Relaxed structures: Pnma Cr3C2(001) on I-42d AgAlTe2(103)

9 cells of Cr3C2(001) on 2 of AgAlTe2(103), with [1-10] along [010]; the film is strained by +4.6% and +0.0% in the plane and −1.6% along its normal. The learned potential PET-MAD placed the film on the substrate, for up to three pairs of terminations. DFT then relaxed up to 6 Å on each side of the interface, with the rest of the substrate held and the rest of the film rigid, and the same atoms of each slab alone.

The interface (24 Ag, 24 Al, 72 C, 108 Cr and 48 Te atoms), relaxed in r2SCAN+rVV10:
276
Lattice="6.3378 0 0 0 22.4993 0 0 0 44.8" pbc="T T F"
Te 1.028 9.081 7.162
Te 4.196 20.33 7.162
Te 1.5 4.655 7.704
Te 4.669 15.904 7.704
Ag 2.883 10.661 8.141
Ag 6.052 21.911 8.141
Ag 2.533 7.132 8.449
Ag 5.701 18.381 8.449
Te 1.832 0.604 9.226
Al 2.686 3.055 9.174
Te 5 11.854 9.226
Al 5.854 14.305 9.174
Al 0.073 9.588 9.476
Al 3.242 20.837 9.476
Te 4.787 7.553 10.027
Te 1.618 18.802 10.027
Ag 0.35 5.369 10.127
Ag 3.518 16.618 10.127
Te 4.675 3.336 10.806
Te 1.506 14.586 10.806
Ag 6.251 1.049 11.239
Ag 3.082 12.299 11.239
Te 1.576 10.008 11.607
Te 4.745 21.258 11.607
Al 3.219 8.01 12.07
Al 0.05 19.259 12.07
Te 1.713 5.897 12.506
Te 4.882 17.147 12.506
Al 3.169 3.754 12.93
Al 0 15.004 12.93
Te 1.584 1.72 13.422
Te 4.753 12.97 13.422
Ag 0 10.718 13.777
Ag 3.169 21.968 13.777
Te 4.625 8.575 14.2
Te 1.456 19.825 14.2
Ag 0 6.432 14.624
Ag 3.169 17.682 14.624
Te 4.753 4.181 14.979
Te 1.584 15.43 14.979
Al 0 2.146 15.471
Al 3.169 13.396 15.471
Te 4.882 0.003 15.895
Te 1.713 11.253 15.895
Al 3.169 9.11 16.318
Al 0 20.36 16.318
Te 1.584 7.076 16.811
Te 4.753 18.325 16.811
Ag 3.169 4.824 17.166
Ag 0 16.074 17.166
Te 1.456 2.681 17.589
Te 4.625 13.931 17.589
Ag 3.169 0.538 18.013
Ag 0 11.788 18.013
Te 4.753 9.536 18.368
Te 1.584 20.786 18.368
Al 0 7.502 18.86
Al 3.169 18.752 18.86
Te 4.882 5.359 19.283
Te 1.713 16.609 19.283
Al 0 3.216 19.707
Al 3.169 14.466 19.707
Te 4.753 1.182 20.199
Te 1.584 12.431 20.199
Ag 3.169 10.18 20.554
Ag 0 21.429 20.554
Te 1.456 8.037 20.978
Te 4.625 19.286 20.978
Ag 3.169 5.894 21.401
Ag 0 17.144 21.401
Te 4.77 14.867 21.703
Te 1.559 3.696 21.782
Al 3.156 1.673 22.173
Al 6.222 12.719 22.215
Te 1.867 21.949 22.502
Te 4.82 10.577 22.719
Al 3.255 19.797 23.128
Al 6.236 8.435 23.173
Ag 2.821 15.496 23.46
Te 1.512 17.956 23.582
Te 4.512 6.612 23.916
Te 4.958 2.189 23.967
Ag 0.064 4.655 24.028
Ag 6.001 22.184 24.175
Te 1.053 13.59 24.358
Te 4.816 19.973 25.259
Te 2.154 4.268 25.961
Te 1.083 8.51 25.993
Al 0.855 18.894 25.99
Ag 1.248 11.43 26.103
Te 4.414 11.804 26.065
Te 3.465 15.963 26.176
Te 1.701 21.7 26.248
Al 3.9 1.949 26.26
Al 4.138 6.847 26.702
Al 6.254 14.348 26.768
Cr 3.699 0.157 28.075
Cr 2.24 2.658 28.108
Cr 0.844 5.089 28.111
Cr 5.98 7.688 28.078
Cr 4.412 10.167 28.1
Cr 2.99 12.588 28.108
Cr 1.8 15.208 28.117
Cr 0.278 17.659 28.108
Cr 5.126 20.146 28.068
Cr 3.446 4.902 28.187
C 5.27 5.835 28.244
Cr 2.141 7.379 28.207
Cr 0.778 9.921 28.297
Cr 5.657 12.398 28.264
C 1.135 13.353 28.333
Cr 4.318 14.879 28.327
Cr 2.927 17.407 28.279
Cr 1.48 19.96 28.284
Cr 0.097 22.344 28.273
Cr 4.964 2.404 28.4
C 4.066 8.274 28.379
C 6.236 15.781 28.457
C 2.612 10.801 28.649
C 4.811 18.307 28.593
C 3.345 20.817 28.602
C 1.962 0.815 28.661
C 0.435 3.282 28.685
C 5.111 0.823 29.489
C 3.638 3.375 29.48
C 2.293 5.864 29.478
C 0.919 8.364 29.518
C 5.819 10.845 29.486
C 4.435 13.327 29.517
C 1.625 18.374 29.501
C 0.203 20.847 29.501
C 3.059 15.885 29.559
Cr 5.438 4.358 29.726
Cr 4.127 6.777 29.729
Cr 2.745 9.184 29.741
Cr 0.606 1.664 29.787
Cr 1.27 11.812 29.775
Cr 6.279 14.27 29.783
Cr 4.88 16.714 29.761
Cr 3.422 19.242 29.762
Cr 2.018 21.741 29.851
Cr 1.77 3.998 30.139
Cr 0.401 6.485 30.107
Cr 5.353 8.962 30.111
Cr 3.937 11.475 30.143
Cr 2.527 13.993 30.137
Cr 1.156 16.485 30.135
Cr 6.085 18.977 30.115
Cr 4.657 21.492 30.106
Cr 3.251 1.478 30.163
C 6.091 2.961 31.338
C 4.695 5.475 31.256
C 3.308 7.941 31.276
C 1.887 10.441 31.306
C 0.493 12.958 31.289
C 5.429 15.438 31.302
C 4.016 17.937 31.321
C 2.586 20.43 31.343
C 1.159 0.429 31.369
Cr 4.007 3.492 31.544
Cr 2.572 5.999 31.529
Cr 1.184 8.497 31.542
Cr 5.396 1.008 31.561
Cr 6.128 10.979 31.554
Cr 4.704 13.495 31.557
Cr 3.313 15.999 31.56
Cr 1.901 18.489 31.562
Cr 0.457 20.98 31.56
Cr 1.532 2.258 32.058
Cr 0.114 4.754 32.054
Cr 5.046 7.245 32.061
Cr 3.648 9.738 32.056
Cr 2.251 12.239 32.059
Cr 0.831 14.749 32.074
Cr 5.775 17.242 32.063
Cr 4.356 19.736 32.067
Cr 2.97 22.24 32.07
C 3.631 1.698 32.306
C 2.245 4.209 32.314
C 0.838 6.704 32.311
C 5.756 9.188 32.306
C 4.363 11.69 32.315
C 2.955 14.196 32.313
C 1.544 16.69 32.313
C 0.128 19.185 32.315
C 5.044 21.691 32.303
Cr 0.77 0.233 33.473
Cr 5.7 2.733 33.473
Cr 4.291 5.233 33.473
Cr 2.883 7.733 33.473
Cr 1.474 10.233 33.473
Cr 0.066 12.732 33.473
Cr 4.995 15.232 33.473
Cr 3.587 17.732 33.473
Cr 2.179 20.232 33.473
Cr 4.504 0.519 33.835
Cr 3.096 3.019 33.835
Cr 1.687 5.519 33.835
Cr 0.279 8.019 33.835
Cr 5.208 10.519 33.835
Cr 3.8 13.019 33.835
Cr 2.391 15.519 33.835
Cr 0.983 18.019 33.835
Cr 5.912 20.518 33.835
C 1.259 2.107 34.08
C 6.189 4.607 34.08
C 4.78 7.107 34.08
C 3.372 9.607 34.08
C 1.964 12.107 34.08
C 0.555 14.606 34.08
C 5.484 17.106 34.08
C 4.076 19.606 34.08
C 2.668 22.106 34.08
C 4.296 2.021 35.157
C 2.888 4.521 35.157
C 1.48 7.021 35.157
C 0.071 9.521 35.157
C 5.001 12.021 35.157
C 3.592 14.521 35.157
C 2.184 17.021 35.157
C 0.775 19.521 35.157
C 5.705 22.021 35.157
Cr 2.476 1.116 35.419
Cr 1.067 3.616 35.419
Cr 5.997 6.116 35.419
Cr 4.588 8.616 35.419
Cr 3.18 11.116 35.419
Cr 1.772 13.616 35.419
Cr 0.363 16.116 35.419
Cr 5.293 18.616 35.419
Cr 3.884 21.116 35.419
Cr 6.237 1.422 35.588
Cr 4.828 3.922 35.588
Cr 3.42 6.422 35.588
Cr 2.012 8.922 35.588
Cr 0.603 11.422 35.588
Cr 5.533 13.922 35.588
Cr 4.124 16.422 35.588
Cr 2.716 18.922 35.588
Cr 1.307 21.422 35.588
C 3.459 0.021 36.99
C 2.051 2.521 36.99
C 0.643 5.021 36.99
C 5.572 7.52 36.99
C 4.164 10.02 36.99
C 2.755 12.52 36.99
C 1.347 15.02 36.99
C 6.276 17.52 36.99
C 4.868 20.02 36.99
Cr 4.156 1.921 37.144
Cr 2.748 4.42 37.144
Cr 1.339 6.92 37.144
Cr 6.269 9.42 37.144
Cr 4.86 11.92 37.144
Cr 3.452 14.42 37.144
Cr 2.043 16.92 37.144
Cr 0.635 19.42 37.144
Cr 5.564 21.92 37.144
Cr 1.524 0.656 37.491
Cr 0.115 3.156 37.491
Cr 5.045 5.656 37.491
Cr 3.636 8.156 37.491
Cr 2.228 10.656 37.491
Cr 0.819 13.156 37.491
Cr 5.749 15.656 37.491
Cr 4.34 18.156 37.491
Cr 2.932 20.656 37.491
C 5.954 1.259 37.66
C 4.545 3.759 37.66
C 3.137 6.259 37.66
C 1.729 8.759 37.66
C 0.32 11.259 37.66
C 5.25 13.759 37.66
C 3.841 16.259 37.66
C 2.433 18.759 37.66
C 1.024 21.259 37.66

The strained slab of Pnma Cr3C2(001) alone (72 C and 108 Cr atoms), relaxed in r2SCAN+rVV10:
180
Lattice="6.3378 0 0 0 22.4993 0 0 0 23.04" pbc="T T F"
Cr 3.787 0.174 6.754
Cr 2.379 2.674 6.754
Cr 0.971 5.174 6.754
Cr 5.9 7.674 6.754
Cr 4.492 10.174 6.754
Cr 3.083 12.674 6.754
Cr 1.675 15.174 6.754
Cr 0.266 17.674 6.754
Cr 5.196 20.174 6.754
Cr 4.945 2.383 6.939
Cr 3.536 4.883 6.939
Cr 2.128 7.383 6.939
Cr 0.719 9.882 6.939
Cr 5.649 12.382 6.939
Cr 4.24 14.882 6.939
Cr 2.832 17.382 6.939
Cr 1.424 19.882 6.939
Cr 0.015 22.382 6.939
C 1.918 0.803 7.147
C 0.51 3.303 7.147
C 5.439 5.803 7.147
C 4.031 8.303 7.147
C 2.623 10.803 7.147
C 1.214 13.303 7.147
C 6.144 15.803 7.147
C 4.735 18.303 7.147
C 3.327 20.803 7.147
C 5.127 0.862 8.144
C 3.719 3.362 8.144
C 2.31 5.862 8.144
C 0.902 8.362 8.145
C 5.831 10.862 8.144
C 4.423 13.362 8.144
C 3.014 15.861 8.145
C 1.606 18.361 8.145
C 0.198 20.861 8.144
Cr 0.598 1.745 8.378
Cr 5.527 4.245 8.378
Cr 4.119 6.745 8.378
Cr 2.71 9.245 8.378
Cr 1.302 11.745 8.378
Cr 6.231 14.245 8.378
Cr 4.823 16.745 8.378
Cr 3.414 19.245 8.378
Cr 2.006 21.745 8.378
Cr 3.218 1.475 8.746
Cr 1.809 3.975 8.746
Cr 0.401 6.475 8.746
Cr 5.33 8.975 8.746
Cr 3.922 11.475 8.746
Cr 2.514 13.975 8.746
Cr 1.105 16.475 8.746
Cr 6.035 18.975 8.746
Cr 4.626 21.474 8.746
C 1.188 0.444 9.928
C 6.118 2.944 9.928
C 4.709 5.444 9.928
C 3.301 7.944 9.928
C 1.893 10.444 9.928
C 0.484 12.944 9.929
C 5.413 15.444 9.929
C 4.005 17.944 9.929
C 2.597 20.444 9.928
Cr 5.401 0.994 10.183
Cr 3.993 3.494 10.183
Cr 2.584 5.994 10.183
Cr 1.176 8.493 10.183
Cr 6.105 10.993 10.183
Cr 4.697 13.493 10.183
Cr 3.289 15.993 10.183
Cr 1.88 18.493 10.183
Cr 0.472 20.993 10.183
Cr 1.531 2.239 10.688
Cr 0.122 4.739 10.688
Cr 5.052 7.239 10.688
Cr 3.643 9.739 10.688
Cr 2.235 12.239 10.688
Cr 0.827 14.739 10.688
Cr 5.756 17.239 10.688
Cr 4.348 19.739 10.688
Cr 2.939 22.239 10.688
C 3.645 1.692 10.934
C 2.237 4.191 10.934
C 0.828 6.691 10.934
C 5.758 9.191 10.934
C 4.349 11.691 10.934
C 2.941 14.191 10.934
C 1.532 16.691 10.934
C 0.124 19.191 10.934
C 5.054 21.691 10.934
Cr 0.77 0.232 12.098
Cr 5.7 2.732 12.098
Cr 4.291 5.232 12.098
Cr 2.883 7.732 12.098
Cr 1.475 10.232 12.098
Cr 0.066 12.732 12.098
Cr 4.996 15.232 12.098
Cr 3.587 17.732 12.098
Cr 2.179 20.231 12.098
Cr 4.504 0.518 12.46
Cr 3.096 3.018 12.46
Cr 1.687 5.518 12.46
Cr 0.279 8.018 12.46
Cr 5.208 10.518 12.46
Cr 3.8 13.018 12.46
Cr 2.392 15.518 12.46
Cr 0.983 18.018 12.46
Cr 5.912 20.518 12.46
C 1.259 2.106 12.705
C 6.189 4.606 12.705
C 4.78 7.106 12.705
C 3.372 9.606 12.705
C 1.964 12.106 12.705
C 0.555 14.605 12.705
C 5.485 17.105 12.705
C 4.076 19.605 12.705
C 2.668 22.105 12.705
C 4.296 2.021 13.782
C 2.888 4.521 13.782
C 1.48 7.021 13.782
C 0.071 9.52 13.782
C 5.001 12.02 13.782
C 3.592 14.52 13.782
C 2.184 17.02 13.782
C 0.776 19.52 13.782
C 5.705 22.02 13.782
Cr 2.476 1.115 14.045
Cr 1.067 3.615 14.045
Cr 5.997 6.115 14.045
Cr 4.588 8.615 14.045
Cr 3.18 11.115 14.045
Cr 1.772 13.615 14.045
Cr 0.363 16.115 14.045
Cr 5.293 18.615 14.045
Cr 3.884 21.115 14.045
Cr 6.237 1.421 14.214
Cr 4.829 3.921 14.214
Cr 3.42 6.421 14.214
Cr 2.012 8.921 14.214
Cr 0.603 11.421 14.214
Cr 5.533 13.921 14.214
Cr 4.124 16.421 14.214
Cr 2.716 18.921 14.214
Cr 1.308 21.421 14.214
C 3.46 0.02 15.616
C 2.051 2.52 15.616
C 0.643 5.02 15.616
C 5.572 7.519 15.616
C 4.164 10.02 15.616
C 2.755 12.519 15.616
C 1.347 15.019 15.616
C 6.276 17.519 15.616
C 4.868 20.019 15.616
Cr 4.156 1.92 15.77
Cr 2.748 4.42 15.77
Cr 1.339 6.92 15.77
Cr 6.269 9.419 15.77
Cr 4.86 11.919 15.77
Cr 3.452 14.419 15.77
Cr 2.044 16.919 15.77
Cr 0.635 19.419 15.77
Cr 5.565 21.919 15.77
Cr 1.524 0.655 16.117
Cr 0.115 3.155 16.117
Cr 5.045 5.655 16.117
Cr 3.636 8.155 16.117
Cr 2.228 10.655 16.117
Cr 0.82 13.155 16.117
Cr 5.749 15.655 16.117
Cr 4.341 18.155 16.117
Cr 2.932 20.655 16.117
C 5.954 1.258 16.286
C 4.545 3.758 16.286
C 3.137 6.258 16.286
C 1.729 8.758 16.286
C 0.32 11.258 16.286
C 5.25 13.758 16.286
C 3.841 16.258 16.286
C 2.433 18.758 16.286
C 1.024 21.258 16.286

The interface (24 Ag, 24 Al, 72 C, 108 Cr and 48 Te atoms), relaxed in r2SCAN+rVV10:
276
Lattice="6.3378 0 0 0 22.4993 0 0 0 44.8" pbc="T T F"
Te 4.644 10.504 7.065
Te 1.475 21.754 7.065
Te 4.879 6.382 8.094
Te 1.71 17.632 8.094
Al 5.755 8.826 8.456
Al 2.586 20.075 8.456
Te 4.734 2.262 9.225
Te 1.565 13.512 9.225
Ag 0.257 0.035 9.379
Ag 3.426 11.284 9.379
Al 5.943 4.503 9.479
Al 2.774 15.752 9.479
Te 1.458 9.203 10.03
Te 4.627 20.453 10.03
Ag 3.272 7.072 10.301
Ag 0.103 18.322 10.301
Te 1.724 4.788 10.882
Te 4.893 16.037 10.882
Al 3.191 2.597 11.303
Al 0.022 13.847 11.303
Te 1.681 0.517 11.732
Te 4.85 11.766 11.732
Al 0.025 9.657 12.167
Al 3.194 20.906 12.167
Te 4.749 7.63 12.632
Te 1.581 18.879 12.632
Ag 0 5.362 13.009
Ag 3.169 16.612 13.009
Te 4.625 3.219 13.432
Te 1.456 14.469 13.432
Ag 0 1.076 13.856
Ag 3.169 12.326 13.856
Te 1.584 10.074 14.211
Te 4.753 21.324 14.211
Al 3.169 8.04 14.703
Al 0 19.29 14.703
Te 1.713 5.897 15.127
Te 4.882 17.147 15.127
Al 3.169 3.754 15.55
Al 0 15.004 15.55
Te 1.584 1.72 16.043
Te 4.753 12.97 16.043
Ag 0 10.718 16.398
Ag 3.169 21.968 16.398
Te 4.625 8.575 16.821
Te 1.456 19.825 16.821
Ag 0 6.432 17.245
Ag 3.169 17.682 17.245
Te 4.753 4.181 17.6
Te 1.584 15.43 17.6
Al 0 2.146 18.092
Al 3.169 13.396 18.092
Te 4.882 0.003 18.515
Te 1.713 11.253 18.515
Al 3.169 9.11 18.939
Al 0 20.36 18.939
Te 1.584 7.076 19.431
Te 4.753 18.325 19.431
Ag 3.169 4.824 19.786
Ag 0 16.074 19.786
Te 1.456 2.681 20.21
Te 4.625 13.931 20.21
Ag 3.169 0.538 20.633
Ag 0 11.788 20.633
Te 4.753 9.536 20.988
Te 1.584 20.786 20.988
Al 0 7.502 21.48
Al 3.169 18.752 21.48
Te 4.882 5.359 21.904
Te 1.713 16.609 21.904
Al 3.019 14.342 22.247
Al 0.018 3.245 22.29
Te 4.885 1.125 22.65
Te 1.616 12.214 22.881
Ag 3.331 9.932 23.368
Ag 0.126 21.42 23.396
Te 4.615 19.313 23.584
Te 1.19 8.238 23.775
Te 1.941 3.938 23.919
Ag 3.393 6.672 23.89
Te 4.893 14.653 24.01
Ag 6.302 17.129 24.042
Al 3.106 1.688 24.497
Al 0.025 12.721 25.089
Te 1.851 22.166 25.452
Ag 2.145 11.449 25.785
Te 4.755 10.715 25.978
Ag 4.712 21.155 26.03
Ag 0.553 4.315 26.146
Te 5.258 6.686 26.136
Al 3.861 18.595 26.109
Te 1.395 14.8 26.214
Te 1.116 18.648 26.178
Ag 4.185 15.955 26.271
Te 4.908 1.665 26.411
Al 0.938 9.219 26.867
Cr 1.938 0.102 28.201
Cr 0.535 2.624 28.23
Cr 5.361 5.096 28.243
Cr 3.966 7.53 28.244
Cr 2.769 10.169 28.193
Cr 1.278 12.649 28.154
Cr 3.36 20.137 28.216
Cr 0.241 7.323 28.347
Cr 3.948 12.329 28.344
Cr 6.175 15.097 28.254
Cr 4.773 17.604 28.265
Cr 6.068 19.805 28.312
Cr 3.239 2.314 28.417
Cr 5.286 9.819 28.38
Cr 4.599 22.405 28.43
Cr 1.727 4.816 28.491
C 2.102 8.273 28.459
Cr 2.561 14.89 28.469
Cr 1.075 17.366 28.457
C 0.85 10.755 28.573
C 5.81 13.25 28.7
C 4.376 15.75 28.748
C 1.558 20.767 28.715
C 0.179 0.786 28.765
C 5.096 3.272 28.821
C 3.55 5.72 28.791
C 2.991 18.296 28.764
C 3.324 0.813 29.643
C 1.921 3.294 29.647
C 0.441 5.798 29.618
C 5.415 8.283 29.614
C 4.071 10.822 29.641
C 2.667 13.29 29.569
C 1.224 15.786 29.639
C 6.162 18.314 29.65
C 4.766 20.804 29.59
Cr 3.725 4.14 29.927
Cr 2.23 6.776 29.878
Cr 0.914 9.218 29.86
Cr 5.882 11.666 29.86
Cr 4.476 14.145 29.909
Cr 3.015 16.736 29.93
Cr 1.622 19.191 29.917
Cr 0.192 21.689 29.884
Cr 5.151 1.676 29.968
Cr 3.516 8.949 30.223
Cr 2.159 11.428 30.192
Cr 4.292 18.976 30.24
Cr 2.865 21.44 30.239
Cr 1.45 1.446 30.254
Cr 0.057 3.918 30.303
Cr 4.89 6.435 30.282
Cr 0.778 13.927 30.253
Cr 5.659 16.433 30.296
C 1.483 7.919 31.396
C 0.099 10.389 31.405
C 5.02 12.868 31.449
C 5.709 0.374 31.479
C 4.294 2.879 31.506
C 2.897 5.416 31.459
C 3.622 15.389 31.468
C 2.175 17.88 31.479
C 0.786 20.386 31.459
Cr 3.59 0.93 31.695
Cr 2.202 3.45 31.706
Cr 0.783 5.941 31.677
Cr 5.694 8.45 31.658
Cr 4.314 10.941 31.67
Cr 2.9 13.433 31.67
Cr 1.495 15.925 31.691
Cr 0.086 18.447 31.696
Cr 5.012 20.94 31.688
Cr 6.099 2.185 32.205
Cr 4.67 4.7 32.196
Cr 3.234 7.211 32.189
Cr 1.835 9.701 32.188
Cr 0.448 12.178 32.187
Cr 5.391 14.677 32.188
Cr 3.961 17.201 32.196
Cr 2.559 19.696 32.192
Cr 1.149 22.177 32.194
C 1.835 1.638 32.439
C 0.434 4.147 32.447
C 5.38 6.662 32.449
C 3.962 9.152 32.44
C 2.557 11.639 32.437
C 1.143 14.126 32.447
C 6.074 16.639 32.446
C 4.657 19.142 32.441
C 3.247 21.634 32.445
Cr 5.308 0.183 33.605
Cr 3.899 2.683 33.605
Cr 2.491 5.182 33.605
Cr 1.083 7.682 33.605
Cr 6.012 10.182 33.605
Cr 4.604 12.682 33.605
Cr 3.195 15.182 33.605
Cr 1.787 17.682 33.605
Cr 0.379 20.182 33.605
Cr 2.704 0.469 33.968
Cr 1.295 2.969 33.968
Cr 6.225 5.469 33.968
Cr 4.816 7.969 33.968
Cr 3.408 10.469 33.968
Cr 2 12.969 33.968
Cr 0.591 15.468 33.968
Cr 5.521 17.968 33.968
Cr 4.112 20.468 33.968
C 5.797 2.057 34.213
C 4.388 4.556 34.213
C 2.98 7.056 34.213
C 1.572 9.556 34.213
C 0.163 12.056 34.213
C 5.093 14.556 34.213
C 3.684 17.056 34.213
C 2.276 19.556 34.213
C 0.868 22.056 34.213
C 2.496 1.971 35.29
C 1.088 4.471 35.29
C 6.017 6.971 35.29
C 4.609 9.471 35.29
C 3.2 11.971 35.29
C 1.792 14.471 35.29
C 0.384 16.971 35.29
C 5.313 19.471 35.29
C 3.905 21.971 35.29
Cr 0.675 1.066 35.552
Cr 5.605 3.566 35.552
Cr 4.197 6.066 35.552
Cr 2.788 8.566 35.552
Cr 1.38 11.066 35.552
Cr 6.309 13.566 35.552
Cr 4.901 16.066 35.552
Cr 3.492 18.565 35.552
Cr 2.084 21.065 35.552
Cr 4.437 1.372 35.721
Cr 3.028 3.872 35.721
Cr 1.62 6.372 35.721
Cr 0.211 8.872 35.721
Cr 5.141 11.372 35.721
Cr 3.732 13.872 35.721
Cr 2.324 16.372 35.721
Cr 0.916 18.872 35.721
Cr 5.845 21.372 35.721
C 0.251 2.47 37.123
C 5.18 4.97 37.123
C 3.772 7.47 37.123
C 2.364 9.97 37.123
C 0.955 12.47 37.123
C 5.885 14.97 37.123
C 4.476 17.47 37.123
C 3.068 19.97 37.123
C 1.659 22.47 37.123
Cr 2.356 1.87 37.277
Cr 0.948 4.37 37.277
Cr 5.877 6.87 37.277
Cr 4.468 9.37 37.277
Cr 3.06 11.87 37.277
Cr 1.652 14.37 37.277
Cr 0.243 16.87 37.277
Cr 5.173 19.37 37.277
Cr 3.764 21.87 37.277
Cr 6.061 0.606 37.624
Cr 4.653 3.106 37.624
Cr 3.245 5.606 37.624
Cr 1.836 8.106 37.624
Cr 0.428 10.606 37.624
Cr 5.357 13.106 37.624
Cr 3.949 15.605 37.624
Cr 2.54 18.105 37.624
Cr 1.132 20.605 37.624
C 4.154 1.209 37.793
C 2.745 3.709 37.793
C 1.337 6.209 37.793
C 6.266 8.709 37.793
C 4.858 11.209 37.793
C 3.449 13.709 37.793
C 2.041 16.209 37.793
C 0.633 18.709 37.793
C 5.562 21.209 37.793
